Relaxed structures: Al0.25Ga0.75As0.6875Sb0.3125/Al0.8125Ga0.1875As0.6875Sb0.3125 on AlAs0.6875Sb0.3125(001)

Each layer is strained to the substrate's lattice, and an alloy is one quasirandom cell.

Bulk Al0.25Ga0.75As0.6875Sb0.3125, strained in its (001) plane (4 Al, 11 As, 12 Ga and 5 Sb atoms), relaxed in r2SCAN+rVV10:
32
Lattice="8.2321 0 0 0 8.2321 0 0 0 11.5672" pbc="T T T"
Ga 4.206 4.021 0.72
Ga 4.102 0.073 0.825
Ga 8.129 4.117 0.798
Al 0.014 0.007 0.936
Sb 2.071 4.107 2.233
As 6.15 4.099 2.246
As 2.083 0.017 2.256
As 6.149 0.015 2.254
Ga 6.153 6.176 3.646
Ga 2.061 1.964 3.714
Ga 6.168 2.056 3.664
Ga 2.076 6.276 3.693
As 0.001 2.03 5.063
As 4.112 2.035 5.065
As 0.004 6.207 5.062
As 4.111 6.203 5.065
Al 0.101 4.106 6.393
Ga 4.036 4.121 6.392
Ga 4.123 0.002 6.476
Al 8.229 0.016 6.49
As 2.075 0.015 7.873
As 6.163 0.027 7.855
As 2.077 4.096 7.87
Sb 6.165 4.103 7.882
Ga 2.067 6.171 9.237
Ga 2.146 2.052 9.324
Ga 6.174 6.292 9.284
Al 6.067 1.938 9.378
Sb 0.001 2.022 10.846
Sb 0.004 6.215 10.841
Sb 4.12 6.196 10.84
As 4.112 2.013 10.854

Bulk Al0.8125Ga0.1875As0.6875Sb0.3125, strained in its (001) plane (13 Al, 11 As, 3 Ga and 5 Sb atoms), relaxed in r2SCAN+rVV10:
32
Lattice="8.2321 0 0 0 8.2321 0 0 0 11.6174" pbc="T T T"
Ga 4.228 4.034 0.745
Al 4.126 0.097 0.817
Al 8.1 4.114 0.84
Al 0.002 0.006 0.909
Sb 2.08 4.109 2.247
As 2.084 0.02 2.267
As 6.158 0.016 2.261
As 6.144 4.095 2.276
Ga 6.154 6.163 3.643
Al 6.168 2.062 3.665
Al 2.076 6.272 3.739
Al 2.061 1.972 3.762
As 4.15 2.061 5.085
As 8.196 2.062 5.079
As 4.147 6.175 5.088
As 8.201 6.173 5.083
Al 4.226 0.001 6.427
Al 8.117 0.015 6.446
Al 4.13 4.116 6.481
Al 8.218 4.1 6.499
Sb 2.07 0.014 7.912
As 6.156 0.022 7.907
As 2.074 4.077 7.878
As 6.159 4.102 7.901
Al 6.083 2.052 9.332
Al 2.059 6.046 9.331
Ga 6.168 6.187 9.258
Al 2.167 2.159 9.443
As 4.162 2.054 10.896
Sb 8.203 2.051 10.886
Sb 4.146 6.178 10.889
Sb 8.199 6.182 10.886

A superlattice of the two layers (24 Al, 36 As, 24 Ga and 12 Sb atoms), relaxed in r2SCAN:
96
Lattice="8.2321 0 0 0 8.2321 0 0 0 34.7771" pbc="T T T"
Ga 4.212 4.119 0.699
Ga 8.141 4.129 0.677
Ga 4.161 8.229 0.811
Al 8.199 8.222 0.778
As 2.052 8.225 2.143
Sb 2.054 4.127 2.172
As 6.183 4.125 2.185
As 6.19 8.225 2.228
Ga 2.056 1.95 3.625
Ga 6.178 2.061 3.602
Ga 6.182 6.174 3.63
Ga 2.051 6.287 3.649
As 0.009 2.028 5.018
As 4.108 2.033 5.003
As 4.107 6.202 5.017
As 0.011 6.206 5.064
Ga 4.121 0.003 6.442
Al 0.103 4.094 6.379
Ga 4.036 4.116 6.362
Al 8.229 0.024 6.477
As 6.157 0.031 7.849
As 2.077 0.02 7.863
As 2.08 4.09 7.857
Sb 6.162 4.097 7.877
Ga 2.065 6.168 9.23
Ga 2.144 2.055 9.33
Ga 6.17 6.294 9.293
Al 6.063 1.935 9.395
Sb 0.005 2.019 10.872
As 4.103 2.011 10.876
Sb 0.01 6.215 10.86
Sb 4.109 6.192 10.859
Ga 4.2 4.015 12.327
Ga 4.073 0.071 12.427
Ga 8.124 4.117 12.405
Al 0.035 0.004 12.544
As 6.143 0.018 13.821
As 2.083 0.023 13.93
Sb 2.068 4.102 13.862
As 6.143 4.096 13.861
Ga 6.138 6.206 15.237
Ga 6.165 2.027 15.27
Ga 2.059 1.991 15.404
Ga 2.087 6.25 15.363
As 4.156 2.024 16.743
As 8.185 2.019 16.726
As 4.154 6.21 16.732
As 8.19 6.215 16.674
Al 8.13 4.131 18.018
Ga 4.198 4.121 18.068
Al 4.145 8.228 18.185
Al 8.201 8.219 18.156
Sb 2.042 4.126 19.543
As 6.186 4.12 19.521
As 2.048 8.225 19.556
As 6.182 8.226 19.592
Al 6.179 2.08 20.944
Al 2.053 1.964 21.042
Ga 6.184 6.149 20.968
Al 2.049 6.271 21.064
As 4.151 2.066 22.374
As 8.197 2.066 22.391
As 4.146 6.168 22.394
As 8.203 6.17 22.442
Al 4.227 0.004 23.741
Al 8.118 0.025 23.785
Al 4.129 4.112 23.803
Al 8.221 4.091 23.843
As 6.15 0.027 25.247
As 2.08 4.075 25.223
As 6.155 4.096 25.242
Sb 2.078 0.019 25.256
Ga 6.169 6.185 26.611
Al 6.082 2.053 26.691
Al 2.061 6.044 26.685
Al 2.169 2.165 26.801
As 4.161 2.063 28.265
Sb 8.205 2.063 28.259
Sb 4.146 6.173 28.258
Sb 8.202 6.173 28.256
Al 4.117 0.102 29.801
Ga 4.236 4.034 29.758
Al 0.013 0.008 29.894
Al 8.092 4.116 29.863
As 6.156 0.028 31.23
As 2.087 0.026 31.278
Sb 2.085 4.105 31.273
As 6.14 4.097 31.329
Al 6.17 2.022 32.697
Ga 6.142 6.218 32.66
Al 2.061 1.969 32.802
Al 2.084 6.276 32.76
As 4.156 2.018 34.14
As 8.192 2.02 34.127
As 4.152 6.216 34.134
As 8.194 6.214 34.082
